Relaxed structures from a DFT study of these cases:
- solid Ti(C5Me5)2(OtBu); molecular crystal, 4 formula units per primitive cell
- gaseous Ti(C5Me5)2(OtBu); 4 formula units per primitive cell

They can include metastable forms, forms that only their symmetry keeps from distorting, and reference structures, such as a clean host or a free molecule. Many lattices were held, and may come from another functional.

The crystal (TiC24H39O, net moment 4 μB), relaxed in rev-vdW-DF2 with the lattice free:
{"group": "P2_1/c", "cell": {"a": 14.744, "b": 10.822, "c": 14.59, "beta": 108.46}, "sites": [["C", "4e", 0.022, 0.0613, 0.3739], ["C", "4e", 0.0606, 0.1613, 0.1302], ["C", "4e", 0.1074, 0.1763, 0.8761], ["C", "4e", 0.1265, 0.0911, 0.413], ["C", "4e", 0.166, 0.1399, 0.1744], ["C", "4e", 0.1672, 0.2103, 0.4093], ["C", "4e", 0.1698, 0.5761, 0.5992], ["C", "4e", 0.1834, 0.6062, 0.0155], ["C", "4e", 0.1943, 0.6903, 0.334], ["C", "4e", 0.1993, 0.0154, 0.4753], ["C", "4e", 0.2165, 0.0329, 0.1588], ["C", "4e", 0.2183, 0.135, 0.7275], ["C", "4e", 0.2351, 0.2291, 0.2244], ["C", "4e", 0.2664, 0.2047, 0.4625], ["C", "4e", 0.2867, 0.0832, 0.5025], ["C", "4e", 0.2907, 0.746, 0.8475], ["C", "4e", 0.3158, 0.054, 0.2038], ["C", "4e", 0.3274, 0.1734, 0.2482], ["C", "4e", 0.3292, 0.7102, 0.2666], ["C", "4e", 0.3357, 0.19, 0.9884], ["C", "4e", 0.3652, 0.7176, 0.4441], ["C", "4e", 0.3812, 0.0389, 0.568], ["C", "4e", 0.3988, 0.5243, 0.7022], ["C", "4e", 0.4219, 0.2364, 0.2914], ["H", "4e", 0.0089, 0.5385, 0.8774], ["H", "4e", 0.0096, 0.5904, 0.2019], ["H", "4e", 0.0186, 0.6084, 0.0841], ["H", "4e", 0.0204, 0.0737, 0.1173], ["H", "4e", 0.0311, 0.2186, 0.1763], ["H", "4e", 0.0443, 0.2097, 0.0599], ["H", "4e", 0.0573, 0.1833, 0.8021], ["H", "4e", 0.0629, 0.1611, 0.9236], ["H", "4e", 0.1155, 0.5456, 0.5319], ["H", "4e", 0.1201, 0.6544, 0.9683], ["H", "4e", 0.1336, 0.6378, 0.637], ["H", "4e", 0.1421, 0.7215, 0.2656], ["H", "4e", 0.1433, 0.112, 0.7171], ["H", "4e", 0.1508, 0.0927, 0.8805], ["H", "4e", 0.1661, 0.712, 0.3933], ["H", "4e", 0.1718, 0.5927, 0.0861], ["H", "4e", 0.2013, 0.5892, 0.3304], ["H", "4e", 0.2224, 0.632, 0.5783], ["H", "4e", 0.2372, 0.091, 0.6676], ["H", "4e", 0.2453, 0.6676, 0.0281], ["H", "4e", 0.2626, 0.0914, 0.7949], ["H", "4e", 0.2824, 0.741, 0.1958], ["H", "4e", 0.3104, 0.1087, 0.9421], ["H", "4e", 0.3325, 0.6084, 0.2659], ["H", "4e", 0.3399, 0.735, 0.5062], ["H", "4e", 0.3454, 0.1606, 0.0634], ["H", "4e", 0.3767, 0.604, 0.6536], ["H", "4e", 0.3831, 0.6185, 0.4443], ["H", "4e", 0.3886, 0.5619, 0.063], ["H", "4e", 0.3904, 0.0607, 0.6444], ["H", "4e", 0.4016, 0.7458, 0.2778], ["H", "4e", 0.4066, 0.2152, 0.984], ["H", "4e", 0.4149, 0.1764, 0.8274], ["H", "4e", 0.4311, 0.7285, 0.9543], ["H", "4e", 0.4388, 0.5596, 0.7745], ["H", "4e", 0.4415, 0.0819, 0.5503], ["H", "4e", 0.4497, 0.0305, 0.1769], ["H", "4e", 0.4545, 0.2411, 0.7349], ["H", "4e", 0.4736, 0.1777, 0.3449], ["O", "4e", 0.2762, 0.6159, 0.8439], ["Ti", "4e", 0.2429, 0.0515, 0.3322]]}

A free molecule (24 C, 39 H, 1 O and 1 Ti atoms, net moment 1 μB), relaxed in rev-vdW-DF2:
65
pbc="F F F"
H -0.746 2.431 -3.082
H 0.388 3.791 -3.269
H -0.584 3.65 -1.784
H 2.726 0.996 -2.638
H 2.241 2.294 -3.759
H 1.211 0.849 -3.567
H 1.43 3.633 -0.274
H 2.318 4.043 -1.769
H 2.883 2.708 -0.738
H -2.623 2.531 -1.632
H -1.877 2.941 -0.074
H -3.593 2.498 -0.145
H -2.241 1.905 2.301
H -2.455 0.332 3.099
H -3.807 1.074 2.221
H -2.304 0.947 -3.128
H -2.612 -0.792 -3.291
H -0.944 -0.191 -3.197
H -3.708 -2.158 1.851
H -2.214 -2.013 2.784
H -2.345 -3.228 1.492
H -1.492 -3.561 -0.613
H -1.113 -2.75 -2.145
H -2.802 -3.08 -1.708
H 2.903 1.318 3.056
H 1.371 2.053 2.547
H 2.761 2.058 1.446
H -0.583 -1.172 3.831
H -0.082 0.53 3.74
H 1.02 -0.684 4.413
H 4.399 -0.56 0.088
H 3.63 0.969 -0.365
H 3.405 -0.478 -1.374
H 1.167 -3.914 2.229
H -0.24 -3.833 1.165
H -0.347 -3.221 2.832
H 2.228 -2.422 -1.628
H 1.12 -3.533 -0.801
H 2.826 -3.458 -0.316
O 0.564 1.26 -1.028
C -0.039 3.078 -2.546
C 1.868 1.553 -3.034
C 1.989 3.213 -1.125
C -2.599 2.27 -0.568
C -2.712 0.913 2.204
C -1.964 -0.045 -2.803
C -2.605 -2.201 1.774
C -1.821 -2.77 -1.302
C 2.227 1.456 2.192
C 0.267 -0.507 3.623
C 3.481 -0.116 -0.339
C 0.302 -3.285 1.951
C 1.965 -2.847 -0.648
C 1.087 2.247 -1.909
C -2.273 0.827 -0.349
C -2.293 0.217 0.943
C -2.028 -0.184 -1.313
C -2.16 -1.191 0.762
C -1.915 -1.436 -0.623
C 1.792 0.135 1.635
C 0.861 -0.749 2.268
C 2.304 -0.523 0.484
C 0.805 -1.948 1.503
C 1.637 -1.779 0.352
Ti -0.052 -0.092 0.1
